Relaxed structures: amorphous Sn50Ge28Zn22 oxide

A learned potential made each cell by melting and quenching, and DFT then relaxed it at 0 K.

A cell of the glass, with its volume free (Ge10O64Sn18Zn8), relaxed in r2SCAN+rVV10:
100
Lattice="10.9033 0 0 0 10.9033 0 0 0 10.9033" pbc="T T T"
O 10.331 2.432 0.188
Sn 2.679 6.666 0.191
O 7.485 3.136 0.32
Zn 0.73 8.993 0.445
Ge 5.802 5.918 0.648
Sn 5.413 3.089 0.739
Ge 10.305 0.796 0.812
O 7.536 6.243 0.801
O 2.566 8.587 0.827
O 2.971 0.483 0.936
O 8.563 0.76 0.933
O 3.261 3.188 0.929
O 8.431 8.956 0.977
O 10.186 5.562 1.199
Zn 8.371 4.528 1.34
O 4.381 6.689 1.331
Sn 3.836 9.709 1.79
O 1.899 5.906 1.882
O 1.016 2.982 1.966
O 5.934 4.607 1.986
Sn 7.662 10.366 2.122
O 0.395 0.255 2.154
O 0.248 8.452 2.327
O 5.719 10.083 2.435
Sn 2.789 1.905 2.47
O 4.874 2.281 2.71
Sn 0.303 6.483 2.958
O 9.043 4.062 3.108
Ge 10.688 3.377 3.226
Zn 3.392 6.336 3.178
Ge 10.789 9.871 3.308
O 3.389 0.125 3.357
O 3.831 8.298 3.363
O 7.176 0.948 3.538
O 9.055 10.053 3.546
O 9.478 6.875 3.845
Sn 5.255 0.705 4.021
O 10.298 1.896 4.041
Zn 5.474 3.968 3.962
O 0.564 4.684 4.117
O 3.708 4.754 4.221
O 2.195 2.292 4.408
O 1.685 6.981 4.408
Zn 8.607 0.826 4.707
Sn 8.654 5.403 4.773
O 0.708 10.269 4.753
Ge 4.351 8.652 4.991
O 6.81 4.742 5.124
O 5.733 7.659 5.312
O 5.16 2.2 5.37
Sn 0.644 1.288 5.52
Sn 2.383 4.084 5.532
O 4.817 10.281 5.472
Ge 1.756 7.228 6.144
O 2.996 8.529 6.191
O 9.549 0.973 6.294
O 9.129 4.195 6.252
O 7.763 9.883 6.348
O 0.903 3.162 6.483
O 8.17 6.662 6.615
O 2.667 5.789 6.772
Sn 6.798 8.167 6.924
O 1.716 0.524 6.954
O 0.301 7.171 6.985
Ge 5.004 2.314 7.122
Zn 3.362 10.311 7.123
O 3.764 3.619 7.247
Sn 7.365 4.708 7.272
Ge 8.776 10.775 7.516
Zn 10.366 3.642 7.719
O 6.435 3.003 7.792
O 5.805 5.961 7.758
Zn 9.711 7.889 7.806
O 4.407 0.904 7.942
O 5.187 9.005 7.882
O 10.245 9.876 7.998
Sn 4.034 5.313 8.437
O 10.283 1.827 8.61
O 7.914 8.605 8.598
Sn 0.763 0.335 8.713
O 7.841 0.655 8.793
O 8.613 4.091 8.789
O 2.517 10.15 9.047
O 3.548 7.23 9.288
O 9.325 6.719 9.504
Ge 4.773 8.503 9.475
O 2.015 1.84 9.612
O 0.197 4.46 9.638
Sn 8.523 2.3 9.702
Sn 3.712 0.654 9.923
O 2.668 4.947 9.937
O 5.285 4.747 10.287
O 5.963 7.451 10.279
O 5.349 1.596 10.436
Ge 10.565 5.926 10.419
O 0.842 7.23 10.406
Sn 7.925 7.81 10.424
O 0.022 10.55 10.521
O 4.735 9.807 10.64
Sn 1.492 3.371 10.762

A cell of the glass, with its volume free (Ge10O64Sn18Zn8), relaxed in r2SCAN+rVV10:
100
Lattice="10.7644 0 0 0 10.7644 0 0 0 10.7644" pbc="T T T"
O 4.525 1.369 0.225
O 10.084 1.962 0.202
O 10.429 7.351 0.182
Zn 3.589 7.817 0.16
O 2.517 9.402 0.21
O 7.22 2.014 0.674
O 7.046 6.865 0.744
O 5.131 4.028 0.891
Sn 2.841 0.504 1.107
Zn 8.903 6.555 1.112
Ge 5.612 2.432 1.235
Sn 0.548 8.945 1.18
O 8.595 4.579 1.59
Zn 5.91 5.591 1.565
Ge 1.656 5.898 1.592
O 0.748 4.387 1.756
O 9.691 9.894 1.888
O 4.223 7.75 2.071
O 1.225 10.657 2.145
O 6.604 9.612 2.236
O 1.281 7.458 2.29
O 2.835 2.107 2.365
O 3.945 10.437 2.701
O 2.828 5.26 2.786
Ge 5.094 9.079 2.838
O 5.619 1.883 2.937
O 8.866 7.396 2.905
O 10.295 2.715 3.115
Ge 9.121 4.001 3.171
Sn 8.308 9.366 3.196
Sn 10.595 0.709 3.379
O 5.536 5.712 3.388
O 8.487 0.629 3.502
Sn 1.813 3.517 3.546
Sn 3.842 6.632 3.905
Sn 3.884 1.264 4.045
O 7.616 3.515 3.957
O 9.718 5.224 4.276
O 1.292 1.644 4.48
Sn 7.105 1.668 4.454
O 3.656 3.187 4.53
O 5.123 8.352 4.459
Ge 8.854 6.867 4.617
O 10.312 9.884 4.596
Zn 6.252 4.737 4.834
O 2.312 7.413 4.907
O 5.647 0.492 5.039
O 7.945 8.556 4.998
O 1.766 4.583 5.312
O 7.415 6.214 5.432
O 10.351 7.267 5.509
O 3.204 0.394 5.692
O 4.378 6.034 5.807
Ge 10.697 8.951 6.021
O 8.158 1.617 6.122
Zn 0.141 5.131 6.137
Sn 6.247 7.767 6.165
O 5.616 3.613 6.266
Sn 3.607 4.168 6.359
Zn 1.316 1.734 6.468
O 10.619 3.137 6.608
O 1.565 9.246 6.632
Sn 2.75 7.464 6.842
Sn 4.756 10.597 6.802
O 4.402 8.558 6.996
Ge 8.994 2.781 7.062
O 6.665 9.575 7.129
O 8.371 4.452 7.189
O 2.832 2.607 7.371
O 9.795 9.049 7.537
O 6.231 6.517 7.769
Zn 6.31 4.445 7.88
O 2.861 5.616 7.874
O 10.543 6.005 7.899
O 0.467 0.679 7.982
O 5.815 0.933 8.291
O 3.532 0.103 8.438
O 8.697 2.206 8.729
Ge 9.027 5.308 8.658
O 1.793 8.012 8.749
Sn 1.783 10.091 8.809
Ge 6.697 10.242 8.834
O 4.654 3.899 8.866
Sn 10.461 7.781 8.949
O 8.538 7.017 9.072
Sn 3.62 2.109 9.183
Sn 9.822 0.662 9.436
O 7.446 4.704 9.561
Ge 3.433 5.138 9.573
Sn 6.522 7.106 9.637
O 8.232 10.291 9.612
O 5.83 8.992 9.741
O 9.979 4.451 9.929
O 0.095 9.735 10.012
O 2.506 3.67 10.066
O 4.645 6.414 10.078
O 1.972 1.139 10.165
Zn 0.752 3.339 10.726
Sn 8.475 3.291 10.675
O 2.326 6.177 10.759

A cell of the glass, with its volume free (Ge10O64Sn18Zn8), relaxed in r2SCAN+rVV10:
100
Lattice="10.7325 0 0 0 10.7325 0 0 0 10.7325" pbc="T T T"
O 3.043 10.004 0.047
O 5.48 1.388 0.523
O 0.291 3.277 0.502
O 2.757 5.033 0.505
Ge 4.591 5.728 0.481
Ge 7.627 6.586 0.698
Zn 9.892 4.738 0.847
Zn 6.198 3.34 0.927
O 8.942 7.688 1.049
O 7.995 4.918 1.258
O 6.025 6.948 1.392
O 0.717 8.288 1.443
Sn 3.866 0.782 1.476
O 10.254 0.681 1.62
Zn 5.901 8.855 1.802
Sn 8.3 0.702 1.929
O 4.931 4.6 1.888
Zn 0.903 10.052 2.031
Ge 2.017 5.293 2.141
Sn 0.512 2.35 2.203
O 0.33 5.719 2.191
O 2.097 0.875 2.332
O 7.137 2.243 2.36
O 7.545 9.636 2.493
O 4.26 9.712 2.552
Zn 10.041 7.44 2.743
O 2.039 3.622 2.846
O 3.167 6.315 2.967
O 4.354 1.968 3.288
O 9.575 3.137 3.289
Zn 8.228 4.622 3.355
O 8.458 6.635 3.596
Sn 4.754 5.308 3.768
O 8.959 0.623 3.89
O 1.355 9.448 3.909
O 0.729 1.779 4.147
O 6.349 4.12 4.134
Sn 6.209 2.149 4.254
Sn 3.367 9.358 4.304
O 6.2 0.226 4.435
Sn 2.7 2.324 4.41
O 9.62 8.837 4.453
Sn 7.79 9.837 4.504
O 5.657 6.874 4.601
Ge 9.729 2.017 4.778
O 3.651 4.198 5.092
Ge 0.207 9.74 5.244
O 2.903 0.383 5.286
O 8.588 4.846 5.418
O 3.041 7.682 5.384
O 7.919 2.229 5.543
Sn 8.153 6.75 5.546
O 4.803 9.407 5.821
O 10.38 0.552 5.99
O 7.485 8.66 6.056
O 2.043 2.713 6.269
O 10.079 3.07 6.26
Sn 5.023 7.454 6.434
O 5.008 1.715 6.451
Ge 8.27 3.642 6.646
O 1.123 5.758 6.627
O 0.689 9.005 6.708
Sn 3.91 0.066 7.032
Sn 2.749 4.477 6.973
O 6.749 6.486 7.047
O 6.502 3.917 7.139
Sn 1.975 7.599 7.153
O 9.272 7.046 7.266
Sn 0.557 1.954 7.416
O 3.654 6.271 7.442
Ge 5.414 2.726 7.858
O 3.105 9.068 8.034
O 2.097 0.787 8.125
O 8.796 4.36 8.2
Sn 10.462 5.556 8.171
Sn 7.681 8.221 8.205
O 5.642 8.36 8.182
O 3.917 3.518 8.317
O 1.106 3.85 8.424
O 7.584 10.357 8.496
O 9.823 1.451 8.631
Zn 6.852 5.2 8.686
O 4.763 0.164 8.841
O 1.053 7.174 8.89
O 6.547 2.113 9.048
O 9.333 8.89 9.279
Ge 9.275 10.707 9.365
Sn 4.369 8.864 9.641
O 7.403 6.807 9.68
Ge 6.351 0.459 9.784
Ge 1.948 0.344 9.851
O 10.033 5.937 10.09
O 0.374 10.309 10.07
Zn 1.972 3.581 10.18
O 5.674 4.709 10.215
Sn 10.633 7.852 10.446
O 3.901 7.179 10.508
O 8.104 0.575 10.67
O 2.585 1.786 10.656
O 5.959 9.581 10.681

A cell of the glass, with its volume free (Ge10O64Sn18Zn8), relaxed in r2SCAN+rVV10:
100
Lattice="10.99 0 0 0 10.99 0 0 0 10.99" pbc="T T T"
Sn 10.808 0.828 0.044
O 9.308 5.498 0.016
O 4.448 4.804 0.091
O 5.579 1.896 0.256
O 10.588 9.778 0.29
O 3.933 10.541 0.276
O 6.751 10.322 0.405
O 7.842 2.977 0.454
Sn 6.161 4.071 0.636
Sn 3.018 8.756 0.727
O 10.433 2.842 0.833
O 8.324 7.8 0.821
O 2.715 6.673 0.895
O 8.991 0.607 0.959
Ge 4.394 0.981 1.237
O 3.158 2.137 1.579
O 7.379 5.286 1.813
Ge 8.84 6.382 1.774
O 0.732 0.576 1.875
Sn 7.816 10.157 2.096
Sn 8.882 2.367 2.179
O 1.762 8.602 2.251
O 10.481 6.218 2.371
Zn 0.171 9.677 2.441
O 5.533 3.608 2.549
O 1.975 4.664 2.641
Sn 1.426 6.533 2.558
O 7.464 1.056 2.748
O 4.958 0.305 2.75
Sn 3.35 3.418 3.08
O 9.366 9.292 3.057
Ge 0.711 1.16 3.56
O 8.211 6.607 3.619
O 10.095 1.871 3.724
Zn 5.939 1.977 3.679
O 8.176 3.499 3.658
O 6.882 9.247 3.656
Sn 6.82 4.993 3.795
O 5.022 5.852 3.804
O 1.939 2.211 4.21
O 4.191 8.547 4.16
O 0.632 10.561 4.29
O 1.729 6.852 4.443
Sn 5.234 10.192 4.52
Sn 8.498 8.288 4.641
O 4.378 2.944 4.701
Ge 4.758 7.111 4.971
O 6.375 0.757 5.09
O 3.606 0.083 5.233
Zn 8.777 2.449 5.242
O 10.319 7.925 5.64
Zn 1.944 10.169 5.588
O 6.989 4.315 5.686
O 6.409 7.333 5.704
Ge 0.94 7.197 5.938
Sn 3.215 1.936 6.075
O 3.711 6.741 6.295
O 8.224 9.054 6.484
O 9.921 3.096 6.648
O 1.738 8.613 6.709
O 5.775 9.732 6.68
O 8.169 1.391 6.918
O 2.303 3.53 6.864
O 1.8 0.712 6.976
Sn 6.265 0.745 7.078
Zn 0.484 4.04 7.149
O 0.955 5.917 7.1
Zn 3.158 5.15 7.226
Ge 6.749 8.236 7.311
Zn 9.967 9.019 7.324
O 4.741 1.92 7.367
Sn 6.768 4.82 7.535
Zn 3.459 8.275 7.568
O 7.706 6.584 7.838
Ge 9.064 2.516 8.119
O 4.934 4.965 8.16
O 5.204 7.776 8.363
O 3.843 10.033 8.533
O 7.556 3.372 8.615
O 0.147 9.968 8.558
Sn 2.016 10.842 8.733
O 10.288 3.673 8.985
O 9.823 7.899 8.982
O 6.362 0.342 9.063
O 2.876 6.431 9.11
O 7.27 8.801 9.089
O 9.199 1.281 9.488
Sn 4.828 6.252 9.756
Sn 5.47 9.619 9.774
Sn 8.235 7.086 9.861
O 1.413 1.218 9.999
Ge 0.112 8.743 9.957
O 1.938 9.125 10.072
O 6.745 5.745 10.179
Ge 1.78 6.13 10.439
Sn 7.418 1.142 10.57
Ge 10.447 4.188 10.642
O 1.187 4.533 10.656
O 0.424 7.163 10.759
O 4.758 8.064 10.924

A cell of the glass, with its volume free (Ge10O64Sn18Zn8), relaxed in r2SCAN+rVV10:
100
Lattice="11.0038 0 0 0 11.0038 0 0 0 11.0038" pbc="T T T"
O 5.639 5.411 0.005
O 3.426 4.149 0.083
O 6.402 2.741 0.506
Sn 3.718 6.111 0.495
O 7.484 0.074 0.579
Zn 5.456 10.223 0.557
O 1.645 1.837 0.731
O 8.448 8.517 0.656
Sn 2.592 0.121 0.987
O 4.499 0.936 1.046
Sn 1.607 3.984 0.959
O 1.784 6.041 1.146
Sn 7.2 4.655 1.176
O 3.629 9.412 1.225
Sn 9.327 10.297 1.295
O 10.686 3.223 1.447
O 0.038 9.251 1.509
Ge 7.462 8.055 2.042
O 5.981 8.938 1.968
O 4.448 6.631 2.324
Sn 5.367 2.105 2.435
O 7.245 6.355 2.441
O 8.169 3.576 2.52
O 9.385 0.951 2.631
O 5.65 4.125 2.566
Ge 9.678 2.797 2.779
O 2.266 4.161 2.803
O 1.764 10.879 2.81
Sn 4.222 8.585 3.011
O 8.42 9.223 3.065
Zn 1.735 6.051 3.352
O 2.372 7.877 3.37
Sn 0.867 9.196 3.432
O 6.622 1.071 3.499
O 3.844 1.987 3.667
Sn 5.521 5.695 3.827
O 10.715 7.61 3.889
Sn 8.227 0.291 4.215
O 4.342 10.156 4.235
Zn 2.792 0.335 4.447
O 10.249 3.113 4.354
Sn 2.712 3.393 4.56
O 5.426 7.604 4.619
O 10.099 10.114 4.614
Ge 9.372 8.411 4.68
O 3.95 5.001 4.922
O 8.175 7.19 4.926
O 1.316 4.882 5.011
O 1.64 1.792 5.108
O 1.683 9.731 5.284
O 7.749 9.945 5.606
O 6.38 5.276 5.669
O 8.971 1.293 5.883
Zn 4.975 9.77 5.935
Sn 10.89 2.155 5.989
O 4.084 2.838 6.315
O 1.595 7.07 6.269
Sn 6.746 7.258 6.267
O 9.83 8.474 6.623
Ge 1.226 5.351 6.723
Ge 1.965 8.689 6.657
Sn 4.675 4.746 6.881
Sn 9.315 10.461 6.855
O 5.439 0.492 7.038
O 11 0.419 7.182
O 0.64 3.55 7.151
O 3.653 8.795 7.157
O 2.769 0.357 7.328
O 6.167 8.995 7.338
Ge 4.044 1.539 7.514
O 2.758 4.948 7.665
O 10.798 5.82 7.718
O 5.327 6.567 7.657
O 8.103 6.682 7.84
Ge 9.849 7.217 7.924
O 1.081 9.286 8.089
Ge 6.399 10.76 8.378
Ge 1.449 0.011 8.481
O 5.833 4.18 8.499
O 8.15 10.3 8.531
Zn 1.931 3.395 8.768
Sn 4.719 8.218 8.791
O 3.706 2.304 9.024
O 0.987 1.594 9.054
O 6.563 1.355 9.187
Sn 6.814 5.769 9.306
O 9.986 8.13 9.419
O 5.243 10.064 9.568
O 6.452 7.695 9.808
Zn 8.118 8.635 9.752
O 3.459 7.33 9.982
Zn 4.918 3.319 10.131
O 0.678 3.859 10.193
O 1.941 10.339 10.185
O 8.936 2.458 10.343
Zn 0.401 9.109 10.474
Ge 7.501 1.577 10.64
Sn 10.858 2.022 10.636
O 8.233 5.244 10.589
O 10.256 0.048 10.717

A cell of the glass, with its volume free (Ge10O64Sn18Zn8), relaxed in r2SCAN+rVV10:
100
Lattice="10.6789 0 0 0 10.6789 0 0 0 10.6789" pbc="T T T"
O 5.833 2.177 0.116
O 7.265 4.302 0.329
Ge 6.027 5.651 0.465
O 5.978 7.406 0.565
Zn 9.315 4.189 0.98
Ge 1.588 5.676 1.032
O 10.534 6.037 1.026
O 0.86 0.546 1.123
O 9.465 8.925 1.137
Sn 4.13 8.499 1.251
Sn 7.599 9.49 1.474
O 3.393 2.074 1.597
O 5.012 4.882 1.707
Zn 0.909 9.356 1.698
Zn 5.995 3.153 1.846
O 2.706 6.836 1.762
Sn 1.46 2.402 1.916
O 5.668 9.892 2.023
O 10.23 2.912 2.059
O 2.046 4.428 2.224
O 2.806 9.553 2.308
O 7.843 0.348 2.733
O 7.828 3.538 2.744
O 4.791 7.498 3.001
O 7.833 8.06 2.978
Sn 3.759 5.668 3.1
Zn 8.971 1.916 3.187
O 5.777 2.027 3.303
Ge 6.06 0.236 3.546
O 6.584 5.839 3.594
O 1.47 1.44 3.702
O 0.601 9.201 3.675
Ge 6.331 7.599 3.914
Zn 9.564 8.499 3.859
Ge 7.675 4.599 4.092
O 4.271 0.4 4.227
Sn 2.403 10.21 4.17
O 4.27 4.14 4.37
O 9.195 5.416 4.354
O 6.299 9.348 4.607
O 2.723 6.22 4.734
Sn 4.696 2.229 4.992
O 6.98 0.907 5.139
O 9.491 2.257 5.078
O 0.944 4.148 5.166
O 3.354 8.81 5.286
Sn 0.734 2.067 5.535
O 5.777 7.157 5.61
O 8.791 8.88 5.636
O 7.045 4.027 5.674
Ge 10.303 5.191 5.673
O 0.101 6.883 5.792
O 2.825 2.625 5.859
Sn 2.904 4.631 5.891
Zn 1.899 7.705 5.934
O 1.735 0.327 6
Ge 7.493 10.094 5.971
Zn 7.977 2.288 6.436
O 4.907 1.517 6.789
Sn 4.725 8.584 6.781
Sn 6.379 5.678 6.87
O 8.63 0.421 7.037
O 4.541 4.886 7.127
O 9.833 4.445 7.216
O 8.246 6.539 7.182
Sn 9.809 8.046 7.213
O 6.495 9.524 7.338
Sn 2.979 1.156 7.489
O 3.141 7.398 7.511
O 0.947 8.777 7.461
O 0.947 2.292 7.6
O 2.063 4.996 7.674
O 3.715 9.944 7.902
O 5.603 7.095 8.203
O 7.253 4.542 8.349
O 7.22 2.047 8.531
Ge 8.875 5.443 8.592
O 10.374 6.59 8.669
Sn 0.812 3.905 8.806
Sn 3.671 5.916 8.794
O 8.96 8.911 8.848
Sn 8.039 0.172 8.904
Sn 2.32 8.914 9.008
O 1.646 0.196 9.089
O 3.578 2.242 9.055
Zn 6.884 8.022 9.312
Ge 6.51 3.335 9.544
O 9.688 4.224 9.69
O 5.137 4.809 9.785
O 9.448 0.989 9.991
O 8.155 6.551 9.996
Ge 0.484 0.972 10.144
O 2.065 5.165 10.088
O 3.536 7.548 10.055
O 6.96 9.837 10.255
O 1.091 2.641 10.381
Sn 9.909 7.594 10.397
O 1.032 8.465 10.542
O 3.861 9.962 10.525
Sn 4.032 1.23 10.658
